Relaxed point defects in Sn4SF6 (R3)

Each is one defect in a periodic cell, named by the atoms that it adds and removes. Nearby atoms may have rearranged, and its site needn't be the most stable one. Unless it was free, the lattice is the bulk crystal's, which may come from another functional.

One interstitial H atom (F36HS6Sn24, charge +1), relaxed in r2SCAN+rVV10:
67
Lattice="0 10.004 3.1828 -8.6638 5.002 -3.1828 -8.6638 0 9.5483" pbc="T T T"
F -8.114 6.564 -1.865
F -5.521 5.318 -0.808
Sn -6.521 3.694 0.033
Sn -2.222 3.788 0.117
Sn -8.6 7.488 0.066
Sn -6.562 11.295 0.13
S -8.654 4.972 0.915
F -11.908 6.274 1.326
F -3.246 6.264 1.319
F -5.982 7.173 1.333
F -3.773 9.08 1.311
F -7.561 13.759 1.288
F -1.829 2.538 2.367
F -5.669 4.632 2.434
F -9.836 7.822 2.413
F -1.178 7.802 2.361
F -6.169 10.058 2.391
F -9.986 12.122 2.447
Sn -4.354 2.529 3.124
Sn -8.612 2.725 3.212
Sn -10.841 6.189 3.227
Sn -2.2 6.208 3.249
Sn -12.902 10.03 3.241
Sn -8.684 10.011 3.175
Sn -4.256 10.017 3.235
Sn -6.542 6.318 3.287
Sn -10.874 13.819 3.268
S -12.929 7.538 4.128
S -4.345 7.523 4.104
F -5.961 2.216 4.537
F -12.439 4.07 4.5
F -3.76 4.093 4.506
F -1.634 9.653 4.496
F -7.533 8.773 4.572
F -10.291 9.64 4.607
F -8.125 11.602 4.57
F -9.859 2.78 5.516
F -14.794 5.095 5.529
F -6.143 5.083 5.579
F -10.019 7.078 5.637
F -14.165 10.299 5.596
F -5.45 10.301 5.597
F -10.506 12.627 5.573
Sn -8.669 4.988 6.324
Sn -13.047 12.5 6.32
Sn -12.909 5.002 6.432
Sn -6.331 8.619 6.405
Sn -6.452 1.352 6.515
Sn -15.193 8.698 6.458
Sn -11.03 8.677 6.464
S -8.639 10.021 7.04
F -7.559 3.73 7.699
F -10.295 4.646 7.71
F -8.061 6.549 7.681
F -11.946 11.227 7.669
F -14.673 12.172 7.718
H -8.599 10.031 8.392
F -10.468 7.553 8.672
F -10.018 2.11 8.78
F -14.327 9.627 8.806
F -5.667 9.657 8.755
Sn -13.033 7.506 9.493
Sn -8.598 7.427 9.629
Sn -10.93 11.232 9.619
S -8.662 4.99 10.483
S -13.003 12.517 10.465
Sn -8.683 10.011 12.647

One interstitial H atom (F36HS6Sn24, charge -1), loosely relaxed in r2SCAN+rVV10:
67
Lattice="0 10.004 3.1828 -8.6638 5.002 -3.1828 -8.6638 0 9.5483" pbc="T T T"
F -7.34 4.047 -1.945
H -8.481 6.564 -1.686
F -5.593 5.404 -0.442
Sn -8.684 7.532 -0.042
Sn -6.657 3.719 0.114
Sn -2.312 3.948 0.09
Sn -4.491 7.499 0.057
Sn -6.64 11.27 0.249
S -8.757 5.043 0.914
F -11.931 6.274 1.194
F -3.354 6.216 1.441
F -3.815 9.057 1.435
F -6.035 7.225 1.501
F -1.226 7.775 2.236
F -1.966 2.701 2.341
F -9.826 12.285 2.325
F -5.797 4.596 2.456
F -9.961 7.857 2.459
F -6.267 10.091 2.5
Sn -4.471 2.504 3.013
Sn -10.93 6.157 3.135
Sn -8.745 9.924 3.234
Sn -12.746 9.975 3.164
Sn -10.898 13.81 3.235
Sn -2.178 6.232 3.286
Sn -4.33 10.018 3.337
Sn -6.562 6.287 3.438
S -12.997 7.473 4.053
S -4.331 7.531 4.172
F -3.796 4.025 4.307
F -6.037 2.255 4.477
F -7.64 8.693 4.576
F -1.808 9.74 4.558
F -8.221 11.513 4.62
F -12.044 4.001 4.701
F -10.312 9.544 4.701
F -14.605 4.468 4.872
F -13.855 10.457 5.148
F -6.014 5.099 5.542
F -5.615 10.248 5.614
F -9.793 2.654 5.712
F -10.007 6.974 5.759
F -10.647 12.35 5.752
F -15.439 6.668 6.138
Sn -13.136 4.925 6.312
Sn -8.698 5.012 6.334
Sn -14.993 8.877 6.358
Sn -6.549 1.249 6.467
Sn -12.951 12.468 6.488
Sn -6.534 8.642 6.57
Sn -10.873 8.665 6.641
Sn -8.706 12.406 6.561
S -8.686 9.917 7.405
F -10.386 4.703 7.62
F -7.46 3.799 7.718
F -8.121 6.497 7.749
F -14.63 11.612 7.726
F -11.916 11.095 7.788
F -5.609 9.745 8.5
F -10.043 2.23 8.828
F -10.453 7.498 8.841
F -14.563 9.412 9.286
Sn -8.624 0.365 9.558
Sn -8.592 7.438 9.778
Sn -10.895 11.117 9.761
S -8.725 4.922 10.467
S -13.058 12.446 10.465

One interstitial H atom (F36HS6Sn24, charge -2, atomic moments summing to 0.5 μB), relaxed in r2SCAN+rVV10:
67
Lattice="0 10.004 3.1828 -8.6638 5.002 -3.1828 -8.6638 0 9.5483" pbc="T T T"
F -7.362 4.055 -2.035
H -8.679 6.44 -1.844
F -5.602 5.364 -0.402
Sn -8.54 7.637 -0.306
Sn -6.712 3.683 0.055
Sn -2.445 3.903 0.084
Sn -4.525 7.465 0.099
Sn -6.592 11.324 0.266
S -8.689 5.089 0.832
F -11.858 6.381 1.135
F -3.403 6.148 1.512
F -3.779 8.954 1.519
F -6.075 7.233 1.559
F -1.961 2.765 2.073
F -1.249 7.757 2.247
F -5.834 4.552 2.449
F -6.238 10.093 2.491
F -9.777 12.266 2.477
F -9.925 7.915 2.675
Sn -4.477 2.525 2.973
Sn -10.888 6.134 3.106
Sn -12.658 9.944 3.182
Sn -8.743 9.901 3.234
Sn -2.194 6.21 3.313
Sn -10.844 13.844 3.285
Sn -4.326 9.967 3.375
Sn -6.576 6.239 3.471
S -12.936 7.441 4.044
F -3.789 4.079 4.193
S -4.368 7.495 4.237
F -6.009 2.314 4.441
F -1.827 9.571 4.49
F -7.634 8.658 4.571
F -10.309 9.614 4.735
F -8.161 11.476 4.673
F -11.85 4.196 4.799
F -14.486 4.535 4.786
F -13.346 10.604 5.256
F -5.621 10.22 5.597
F -5.978 5.079 5.705
F -10.032 6.972 5.715
F -10.644 12.341 5.695
F -9.778 2.609 5.772
F -15.537 6.603 6.043
Sn -13.059 5.009 6.286
Sn -8.71 4.952 6.391
Sn -6.498 1.284 6.465
Sn -12.97 12.42 6.472
Sn -10.924 8.649 6.61
Sn -6.547 8.642 6.592
Sn -8.72 12.383 6.558
Sn -15.275 8.703 6.667
S -8.719 9.898 7.414
F -10.455 4.734 7.59
F -14.686 11.622 7.697
F -7.631 3.774 7.847
F -8.175 6.509 7.766
F -11.893 11.109 7.77
F -5.62 9.802 8.413
F -10.137 2.227 8.746
F -10.507 7.54 8.878
F -14.358 9.539 9.331
Sn -8.712 0.268 9.459
Sn -8.627 7.484 9.767
Sn -10.925 11.098 9.786
S -13.052 12.511 10.4
S -8.9 4.996 10.478

One interstitial H atom (F36HS6Sn24, atomic moments summing to 0.7 μB), loosely relaxed in r2SCAN+rVV10:
67
Lattice="0 10.004 3.1828 -8.6638 5.002 -3.1828 -8.6638 0 9.5483" pbc="T T T"
F -8.051 6.578 -1.852
F -5.472 5.275 -0.863
Sn -4.385 7.514 -0.012
Sn -6.581 3.703 0.052
Sn -8.571 7.513 0.083
Sn -2.165 3.805 0.176
Sn -6.571 11.294 0.158
S -8.659 5.023 0.906
F -3.261 6.243 1.336
F -11.931 6.271 1.266
F -7.547 13.766 1.286
F -6.007 7.106 1.356
F -3.8 9.08 1.356
F -1.785 2.583 2.336
F -9.84 7.781 2.331
F -1.206 7.864 2.33
F -6.207 9.998 2.414
F -9.962 12.177 2.415
F -5.678 4.605 2.503
Sn -4.392 2.562 3.093
Sn -8.741 9.974 3.146
Sn -10.899 6.183 3.182
Sn -2.175 6.255 3.248
Sn -12.875 10.065 3.21
Sn -4.307 10.021 3.277
Sn -10.87 13.845 3.265
Sn -6.544 6.299 3.371
S -12.947 7.592 4.039
S -4.32 7.515 4.111
F -5.975 2.228 4.506
F -3.726 4.116 4.468
F -7.625 8.742 4.532
F -10.37 9.576 4.508
F -1.618 9.707 4.488
F -8.152 11.564 4.503
F -12.423 4.163 4.582
F -6.119 5.084 5.526
F -10.545 12.551 5.549
F -9.903 2.79 5.612
F -14.733 5.282 5.646
F -10.002 7.061 5.636
F -14.16 10.397 5.641
F -5.612 10.377 5.576
Sn -8.711 4.993 6.301
Sn -8.654 12.463 6.445
Sn -13.041 12.572 6.368
Sn -6.511 1.402 6.495
Sn -11.026 8.65 6.497
Sn -15.161 8.753 6.452
Sn -6.582 8.755 6.465
Sn -12.921 4.949 6.583
H -12.403 6.727 6.789
S -8.748 9.98 7.285
F -7.552 3.798 7.699
F -10.332 4.683 7.696
F -8.126 6.573 7.657
F -11.958 11.268 7.725
F -14.647 12.276 7.814
F -10.513 7.541 8.741
F -14.328 9.656 8.783
F -5.632 9.712 8.843
F -9.933 2.124 8.864
Sn -8.67 0.07 9.47
Sn -8.597 7.516 9.59
Sn -10.868 11.135 9.599
S -8.636 5.037 10.466
S -12.99 12.385 10.571

One interstitial H atom (F36HS6Sn24, charge -3), loosely relaxed in r2SCAN+rVV10:
67
Lattice="0 10.004 3.1828 -8.6638 5.002 -3.1828 -8.6638 0 9.5483" pbc="T T T"
F -7.254 4.123 -2.034
F -8.32 6.759 -1.78
F -5.535 5.45 -0.538
Sn -2.444 3.857 0.031
Sn -6.657 3.789 0.092
Sn -8.733 7.779 0.114
Sn -6.598 11.404 0.386
S -8.583 5.286 0.964
F -3.399 6.266 0.967
F -11.907 6.115 1.28
F -3.812 8.976 1.28
F -6.114 7.309 1.354
F -10.057 14.527 1.404
F -10.451 11.435 1.925
F -5.698 4.635 2.32
F -9.92 8.09 2.323
F -1.381 7.596 2.38
F -1.984 2.554 2.503
F -5.947 10.172 2.514
Sn -4.376 2.249 3.096
Sn -2.435 5.92 3.096
H -8.76 12.699 3.109
Sn -6.702 6.239 3.195
Sn -10.674 6.275 3.207
Sn -8.487 10.184 3.208
Sn -4.07 9.743 3.325
Sn -10.422 13.428 3.349
Sn -8.391 2.31 3.521
S -4.444 7.302 4
S -12.977 7.363 4.02
F -7.535 8.667 4.406
F -5.944 1.806 4.482
F -3.944 3.85 4.465
F -10.154 9.896 4.504
F -7.649 11.395 4.87
F -11.373 4.61 4.986
F -14.361 10.431 5.053
F -9.934 7.183 5.401
F -6.243 4.888 5.51
F -5.304 9.921 5.589
F -10.166 12.487 5.616
F -9.698 2.501 5.758
F -15.321 6.491 5.909
Sn -13.156 5.519 6.099
Sn -8.847 4.899 6.291
Sn -15.237 8.921 6.309
Sn -4.367 5.001 6.38
Sn -6.498 8.396 6.425
Sn -10.872 8.886 6.375
Sn -6.328 0.775 6.588
S -8.607 9.795 7.291
Sn -13.062 13.071 7.395
F -7.731 3.65 7.699
F -10.481 4.671 7.679
F -8.345 6.486 7.719
F -15.083 12.075 7.841
F -11.604 10.675 7.88
F -5.616 9.223 8.378
F -10.676 7.639 8.609
F -10.059 2.162 8.898
F -14.578 9.683 9.075
Sn -13.247 7.53 9.324
Sn -8.641 0.246 9.485
Sn -8.85 7.489 9.68
Sn -10.794 10.916 9.788
S -12.892 12.5 10.069
S -8.886 4.972 10.408

In in place of one Sn atom (F36InS6Sn23, charge -1), relaxed in r2SCAN+rVV10:
66
Lattice="0 10.004 3.1828 -8.6638 5.002 -3.1828 -8.6638 0 9.5483" pbc="T T T"
F -8.231 6.627 -1.932
F -5.544 5.365 -0.85
Sn -6.471 3.714 0.023
In -2.419 3.638 0.13
Sn -8.574 7.475 0.078
Sn -6.58 11.338 0.051
S -8.577 4.998 0.918
F -3.271 6.279 1.295
F -5.943 7.176 1.349
F -3.773 9.08 1.349
F -7.554 13.769 1.324
F -11.974 6.199 1.421
F -9.823 7.805 2.387
F -1.229 7.84 2.354
F -6.179 10.055 2.384
F -5.582 4.646 2.473
F -9.937 12.15 2.457
F -1.871 2.402 2.644
Sn -8.679 10.026 3.118
Sn -8.566 2.502 3.246
Sn -4.314 2.491 3.165
Sn -2.207 6.19 3.17
Sn -10.851 6.221 3.287
Sn -6.486 6.303 3.338
Sn -12.897 10.009 3.257
Sn -4.289 10.005 3.273
Sn -10.802 13.847 3.296
S -12.952 7.54 4.136
S -4.29 7.513 4.119
F -12.381 4.08 4.454
F -3.697 4.059 4.527
F -7.58 8.76 4.497
F -10.286 9.689 4.529
F -1.623 9.671 4.478
F -8.058 11.582 4.487
F -5.982 2.187 4.564
F -6.093 5.048 5.507
F -14.761 5.057 5.495
F -14.201 10.353 5.528
F -10.452 12.586 5.515
F -9.824 2.765 5.577
F -9.972 7.156 5.637
F -5.534 10.297 5.576
Sn -8.759 4.988 6.309
Sn -13.017 12.541 6.251
Sn -12.879 4.982 6.415
Sn -6.557 8.702 6.438
Sn -15.257 8.782 6.445
Sn -6.516 1.334 6.529
Sn -10.848 8.836 6.518
S -8.633 10.036 7.277
F -10.351 4.658 7.608
F -11.922 11.29 7.564
F -7.624 3.772 7.695
F -8.114 6.556 7.663
F -14.624 12.199 7.652
F -10.115 1.825 8.577
F -10.484 7.561 8.703
F -14.269 9.666 8.833
F -5.677 9.658 8.813
Sn -13.023 7.542 9.48
Sn -8.581 7.484 9.596
Sn -10.886 11.169 9.615
S -13.012 12.497 10.395
S -8.617 5.086 10.507
Sn -8.704 10.023 12.61

In in place of one Sn atom (F36InS6Sn23, charge +1), loosely relaxed in r2SCAN+rVV10:
66
Lattice="0 10.004 3.1828 -8.6638 5.002 -3.1828 -8.6638 0 9.5483" pbc="T T T"
F -8.028 6.319 -1.75
F -5.648 5.23 -0.744
Sn -8.873 7.304 -0.006
Sn -6.617 3.611 0.177
Sn -7.104 10.859 0.164
Sn -4.568 7.615 0.412
S -8.885 4.867 0.91
F -3.032 5.134 1.122
F -11.799 6.437 1.137
F -6.641 7.21 1.102
F -3.747 9.609 1.127
F -7.57 13.434 1.372
F -1.967 2.469 1.686
F -1.555 7.57 1.657
F -6.073 10.418 2.143
F -5.913 4.695 2.286
F -10.223 11.932 2.506
F -9.828 7.731 2.619
Sn -2.177 6.002 2.942
Sn -4.451 2.602 3.056
Sn -12.915 10.106 3.145
Sn -4.206 10.248 3.131
Sn -11.038 13.738 3.109
Sn -11.031 6.164 3.234
S -4.392 7.446 3.191
Sn -8.861 9.956 3.155
Sn -6.8 6.322 3.263
S -13.032 7.635 4.01
F -3.648 4.234 4.44
F -1.635 9.426 4.385
F -6.045 2.405 4.516
F -7.526 8.859 4.497
F -10.431 9.677 4.519
F -8.339 11.58 4.477
F -12.466 4.086 5.03
F -6.06 5.249 5.229
F -10.128 7.131 5.592
F -9.655 2.891 5.67
F -5.607 10.598 5.655
F -10.774 12.459 5.797
F -14.822 5.066 5.986
F -14.065 10.323 5.971
Sn -8.651 5.178 6.156
Sn -15.171 8.6 6.256
Sn -6.52 1.412 6.373
Sn -8.779 12.51 6.416
Sn -6.483 8.857 6.454
Sn -10.935 8.803 6.572
Sn -12.899 5.186 6.873
Sn -13.059 12.481 6.852
S -8.659 10.026 7.294
F -7.297 4.017 7.462
F -7.989 6.72 7.531
F -10.099 4.899 7.651
S -12.321 2.777 8.028
F -11.844 11.297 8.13
F -10.402 7.58 8.503
F -14.475 12.029 8.538
F -5.502 9.87 8.619
F -9.221 2.196 8.704
F -14.588 9.244 9.037
In -10.505 3.725 9.475
Sn -8.589 7.558 9.513
Sn -17.089 14.85 9.499
Sn -10.507 11.262 9.866
S -8.527 5.013 10.37

In in place of one Sn atom (F36InS6Sn23, atomic moments summing to 0.7 μB), loosely relaxed in r2SCAN+rVV10:
66
Lattice="0 10.004 3.1828 -8.6638 5.002 -3.1828 -8.6638 0 9.5483" pbc="T T T"
F -8.156 6.575 -1.919
F -5.582 5.349 -0.806
Sn -8.616 7.497 0.032
Sn -6.551 3.715 0.061
In -2.052 3.768 0.104
Sn -6.484 11.336 0.136
S -8.678 5.013 0.906
F -3.28 6.135 1.265
F -11.909 6.271 1.275
F -5.994 7.163 1.341
F -3.776 9.025 1.336
F -7.582 13.741 1.315
F -1.857 2.579 2.309
F -9.867 7.825 2.338
F -1.26 7.799 2.322
F -6.142 10.075 2.349
F -5.676 4.627 2.456
F -9.968 12.112 2.464
Sn -4.371 2.524 3.09
Sn -8.682 10.024 3.104
Sn -8.584 2.478 3.249
Sn -10.882 6.223 3.211
Sn -2.231 6.169 3.193
Sn -12.912 10.008 3.229
Sn -6.546 6.311 3.322
Sn -4.255 9.967 3.259
Sn -10.872 13.792 3.292
S -12.976 7.529 4.098
S -4.332 7.479 4.094
F -5.967 2.166 4.508
F -12.394 4.08 4.528
F -3.76 4.065 4.48
F -7.566 8.767 4.486
F -1.639 9.637 4.495
F -10.283 9.661 4.507
F -8.081 11.568 4.497
F -6.14 5.037 5.536
F -14.795 5.066 5.536
F -10.471 12.546 5.532
F -9.818 2.799 5.619
F -9.977 7.139 5.635
F -14.202 10.344 5.572
F -5.524 10.313 5.563
Sn -8.708 5.015 6.298
Sn -13.001 12.538 6.315
Sn -12.907 5.027 6.443
Sn -15.2 8.732 6.432
Sn -6.542 8.708 6.423
Sn -6.516 1.323 6.491
Sn -10.844 8.828 6.489
S -8.638 10.012 7.292
F -7.621 3.776 7.719
F -10.315 4.708 7.657
F -8.105 6.562 7.692
F -11.911 11.306 7.699
F -14.587 12.219 7.733
F -10.005 1.998 8.708
F -10.484 7.557 8.722
F -5.631 9.649 8.819
F -14.274 9.657 8.808
Sn -13.046 7.485 9.49
Sn -8.599 7.509 9.605
Sn -10.853 11.2 9.648
S -8.665 5.033 10.52
S -12.936 12.559 10.562
Sn -8.698 9.984 12.637

O in place of one F atom (F35OS6Sn24, charge -1), loosely relaxed in r2SCAN+rVV10:
66
Lattice="0 10.004 3.1828 -8.6638 5.002 -3.1828 -8.6638 0 9.5483" pbc="T T T"
F -8.307 6.652 -1.906
F -5.515 5.236 -0.903
Sn -6.577 3.677 0.022
Sn -8.528 7.537 0.125
Sn -6.528 11.296 0.061
Sn -2.252 3.943 0.251
S -8.66 5.045 0.902
O -3.089 5.822 1.123
F -5.908 6.936 1.336
F -3.724 8.908 1.332
F -11.937 6.28 1.4
F -7.623 13.71 1.35
F -1.259 7.835 2.166
F -6.147 9.952 2.179
F -9.816 7.87 2.389
F -5.751 4.512 2.6
F -1.821 2.733 2.65
F -9.961 12.161 2.658
Sn -2.234 6.156 3.023
Sn -4.359 2.512 3.146
Sn -8.742 10.13 3.12
Sn -4.287 9.912 3.155
Sn -12.934 10.039 3.235
Sn -8.621 2.561 3.292
Sn -10.835 6.277 3.298
Sn -6.556 6.29 3.325
Sn -10.886 13.878 3.319
S -4.338 7.44 4.073
S -12.968 7.563 4.136
F -12.399 4.075 4.398
F -1.684 9.637 4.447
F -5.98 2.213 4.542
F -3.775 4.095 4.52
F -7.565 8.856 4.466
F -10.322 9.75 4.528
F -8.054 11.642 4.558
F -14.744 5.068 5.491
F -10.485 12.663 5.502
F -6.2 5.04 5.609
F -9.936 7.22 5.609
F -14.168 10.316 5.64
F -5.519 10.35 5.633
F -9.873 2.789 5.7
Sn -13.047 12.516 6.223
Sn -12.858 4.931 6.362
Sn -8.705 4.993 6.403
Sn -6.571 8.736 6.399
Sn -6.515 1.349 6.523
Sn -10.87 8.852 6.522
Sn -15.142 8.713 6.553
S -8.65 10.065 7.277
F -11.895 11.327 7.523
F -14.634 12.25 7.65
F -8.055 6.575 7.709
F -7.61 3.774 7.773
F -10.333 4.775 7.827
F -10.085 1.72 8.511
F -14.281 9.709 8.62
F -10.423 7.593 8.684
F -5.682 9.685 8.785
Sn -12.845 7.203 9.532
Sn -8.557 7.565 9.636
Sn -10.899 11.131 9.629
S -13.003 12.472 10.415
S -8.611 5.067 10.502
Sn -8.754 10.054 12.613

O in place of one F atom (F35OS6Sn24, charge +1), loosely relaxed in r2SCAN+rVV10:
66
Lattice="0 10.004 3.1828 -8.6638 5.002 -3.1828 -8.6638 0 9.5483" pbc="T T T"
F -8.45 6.375 -1.703
F -5.883 5.3 -0.885
Sn -8.705 14.826 0.039
Sn -6.695 3.621 0.088
Sn -9.259 7.271 0.131
Sn -7.062 10.688 0.155
F -11.337 6.562 0.532
O -3.091 5.661 0.859
S -8.818 4.849 1.035
F -3.581 8.785 1.108
F -5.926 7.144 1.179
F -7.799 13.439 1.349
F -2.187 2.974 1.51
F -5.853 10.105 1.923
F -1.153 7.686 2.041
F -5.819 4.662 2.336
F -9.889 7.852 2.669
Sn -4.494 2.582 2.834
Sn -2.207 5.997 2.813
F -10.16 11.929 2.769
Sn -4.006 9.778 2.977
Sn -6.579 6.439 3.135
Sn -8.79 10.089 3.243
Sn -8.745 2.562 3.361
Sn -11.06 13.697 3.404
Sn -10.851 6.267 3.592
S -4.252 7.37 3.852
S -13.013 7.575 3.974
F -3.745 4.08 4.327
F -5.999 2.245 4.401
F -7.512 8.868 4.569
F -1.769 9.385 4.618
F -10.345 9.775 4.617
F -8.196 11.629 4.646
F -12.542 4.058 4.856
F -6.149 5.123 5.298
F -10.16 7.23 5.523
F -5.317 10.374 5.495
F -9.681 2.958 5.811
F -15.027 4.859 5.856
F -10.735 12.426 5.894
F -14.08 10.167 6.085
Sn -4.239 5.037 6.189
Sn -8.503 5.17 6.184
Sn -6.482 1.337 6.298
Sn -15.264 8.506 6.379
Sn -6.356 8.793 6.424
Sn -13.113 5.229 6.584
Sn -10.834 8.969 6.646
Sn -13.102 12.333 6.828
S -8.548 10.041 7.365
F -7.337 3.999 7.498
F -10.192 5.146 7.608
F -7.922 6.736 7.563
S -12.463 3.061 8.013
F -11.833 11.323 8.192
F -5.419 9.808 8.591
F -14.435 11.943 8.588
F -9.549 2.626 8.653
F -10.275 7.7 8.671
F -14.74 9.163 8.706
Sn -10.73 4.183 9.382
Sn -12.93 7.198 9.367
Sn -8.407 7.63 9.543
Sn -10.631 11.464 10.06
S -8.597 5.071 10.292

O in place of one F atom (F35OS6Sn24, atomic moments summing to 0.8 μB), loosely relaxed in r2SCAN+rVV10:
66
Lattice="0 10.004 3.1828 -8.6638 5.002 -3.1828 -8.6638 0 9.5483" pbc="T T T"
F -8.044 6.483 -1.837
F -5.472 5.319 -0.691
Sn -6.608 3.719 0.119
Sn -8.609 7.458 0.079
Sn -6.433 11.323 0.114
Sn -2.061 3.829 0.192
Sn -4.226 7.081 0.506
S -8.805 4.997 0.921
O -3.114 5.36 1.253
F -11.908 6.308 1.256
F -6.432 6.919 1.284
F -3.537 9.543 1.291
F -7.55 13.75 1.344
F -1.512 7.604 1.868
F -1.864 2.696 2.123
F -6.07 10.04 2.17
F -9.857 7.825 2.403
F -5.906 4.542 2.507
F -9.923 12.08 2.621
Sn -2.108 5.921 3.049
Sn -4.46 2.5 3.091
Sn -8.703 10.062 3.134
Sn -10.907 6.227 3.229
Sn -12.848 10.043 3.173
Sn -4.238 10.044 3.196
Sn -10.918 13.774 3.241
Sn -8.638 2.521 3.274
Sn -6.74 6.252 3.371
S -4.339 7.386 3.505
S -12.975 7.607 4.081
F -3.738 4.128 4.426
F -1.628 9.544 4.431
F -7.49 8.817 4.496
F -10.291 9.682 4.523
F -8.06 11.566 4.531
F -5.998 2.277 4.58
F -12.472 4.158 4.586
F -9.844 2.911 5.439
F -6.102 5.121 5.533
F -10.516 12.569 5.533
F -9.995 7.14 5.612
F -14.82 5.19 5.675
F -14.104 10.401 5.673
F -5.565 10.414 5.784
Sn -13.036 12.599 6.343
Sn -8.629 5.03 6.352
Sn -6.538 1.398 6.526
Sn -12.902 5.079 6.518
Sn -15.016 8.746 6.528
Sn -6.57 8.737 6.469
Sn -10.887 8.79 6.517
S -8.669 10.001 7.305
F -7.481 3.824 7.727
F -10.255 4.639 7.74
F -8.073 6.605 7.698
F -11.957 11.328 7.732
F -14.629 12.337 7.745
F -10.5 7.487 8.595
F -14.295 9.717 8.6
F -5.669 9.717 8.841
F -9.868 2.028 8.947
Sn -8.639 0.018 9.477
Sn -8.686 7.557 9.628
Sn -10.828 11.272 9.598
S -8.603 4.987 10.468
S -12.923 12.607 10.571

One interstitial Zn atom (F36S6Sn24Zn, charge +2), loosely relaxed in r2SCAN+rVV10:
67
Lattice="0 10.0045 3.1825 -8.6642 5.0023 -3.1825 -8.6642 0 9.5475" pbc="T T T"
F -8.051 6.6 -1.858
F -5.424 5.398 -0.731
Sn -2.149 3.839 0.095
Sn -8.516 7.611 0.056
Sn -6.566 11.366 0.239
Sn -6.235 3.816 0.32
S -8.472 5.127 1.113
F -3.169 6.347 1.202
F -11.851 6.078 1.288
F -3.717 9.214 1.337
F -5.912 7.306 1.358
F -7.744 13.813 1.498
F -5.458 4.768 2.315
F -1.081 7.827 2.281
F -1.784 2.567 2.446
F -9.783 7.751 2.377
F -6.149 10.143 2.417
F -10.216 12.215 2.45
Zn -9.391 13.949 2.694
Sn -2.075 6.17 3.027
Sn -8.742 9.978 3.106
Sn -4.203 2.406 3.151
Sn -8.658 2.528 3.199
Sn -10.765 6.089 3.169
Sn -4.229 10.194 3.236
Sn -6.457 6.368 3.286
Sn -12.934 9.792 3.27
S -4.203 7.579 3.919
S -12.93 7.452 4.075
F -1.594 9.783 4.348
F -8.257 11.662 4.386
F -5.912 2.197 4.524
F -3.642 4.01 4.547
F -12.48 4.102 4.535
F -7.613 8.778 4.463
F -10.39 9.637 4.452
F -14.101 10.211 5.306
F -9.868 2.815 5.47
F -6.063 5 5.483
F -9.921 7.094 5.638
F -5.56 10.353 5.57
F -14.799 5.049 5.737
F -10.624 12.491 5.755
Sn -8.663 5.018 6.263
Sn -6.536 1.276 6.366
Sn -3.612 7.711 6.43
Sn -15.203 8.72 6.354
Sn -6.622 8.776 6.428
Sn -12.873 5.023 6.519
Sn -10.865 8.728 6.503
Sn -13.005 12.467 6.471
S -8.649 10.026 7.245
F -7.561 3.68 7.631
F -7.996 6.547 7.635
F -10.255 4.637 7.671
F -11.989 11.154 7.814
F -14.676 12.106 7.79
F -10.399 7.573 8.601
F -5.673 9.615 8.623
F -9.893 2.137 8.85
F -14.398 9.634 8.982
Sn -8.575 0.143 9.349
Sn -13.03 7.698 9.459
Sn -8.519 7.534 9.555
Sn -10.819 11.242 9.65
S -8.624 5.04 10.423
S -12.945 12.541 10.532

One interstitial Zn atom (F36S6Sn24Zn), loosely relaxed in r2SCAN+rVV10:
67
Lattice="0 10.0045 3.1825 -8.6642 5.0023 -3.1825 -8.6642 0 9.5475" pbc="T T T"
F -8.266 6.544 -1.971
F -5.163 5.187 -0.91
Sn -5.092 3.199 -0.058
Sn -6.71 11.221 -0.118
Sn -8.551 7.38 0.039
Sn -2.079 3.646 0.295
S -8.766 4.976 0.915
F -7.776 13.663 0.939
F -3.222 6.089 1.239
F -5.933 6.905 1.299
F -3.907 8.971 1.325
F -11.936 6.111 1.513
F -1.323 7.892 2.27
F -9.748 7.777 2.382
F -6.36 9.63 2.538
F -9.637 12.444 2.519
F -1.888 2.394 2.62
F -5.547 4.468 2.63
Zn -7.675 13.275 2.935
Sn -2.167 6.192 3.132
Sn -8.713 9.885 3.149
Sn -4.331 2.458 3.243
Sn -8.658 2.556 3.223
Sn -10.98 13.934 3.246
Sn -6.502 6.161 3.335
Sn -4.426 9.854 3.253
Sn -12.873 10.031 3.259
Sn -10.824 6.227 3.358
S -4.273 7.417 4.077
S -12.987 7.558 4.1
F -12.435 4.167 4.34
F -1.742 9.726 4.392
F -6.043 2.191 4.528
F -3.637 4.032 4.538
F -8.074 11.585 4.513
F -7.776 8.617 4.577
F -10.37 9.582 4.561
F -5.619 10.229 5.437
F -10.535 12.62 5.44
F -6.102 5.048 5.529
F -14.811 5.179 5.489
F -14.113 10.322 5.525
F -9.924 2.836 5.707
F -10.061 7.132 5.828
Sn -13.062 12.598 6.194
Sn -12.89 5.113 6.318
Sn -8.824 5.035 6.447
Sn -6.589 1.387 6.524
Sn -6.634 8.712 6.467
Sn -15.145 8.785 6.488
Sn -10.956 8.859 6.567
S -8.717 10.086 7.261
F -11.928 11.419 7.562
F -8.116 6.663 7.723
F -14.645 12.314 7.66
F -7.703 3.817 7.836
F -10.394 4.716 7.891
F -10.376 1.964 8.599
F -14.175 9.7 8.616
F -10.497 7.616 8.785
F -5.779 9.697 8.795
Sn -13.027 7.403 9.449
Sn -8.551 7.765 9.58
Sn -10.976 11.189 9.582
S -13.11 12.589 10.237
S -8.359 5.377 10.571
Sn -8.827 10.027 12.475
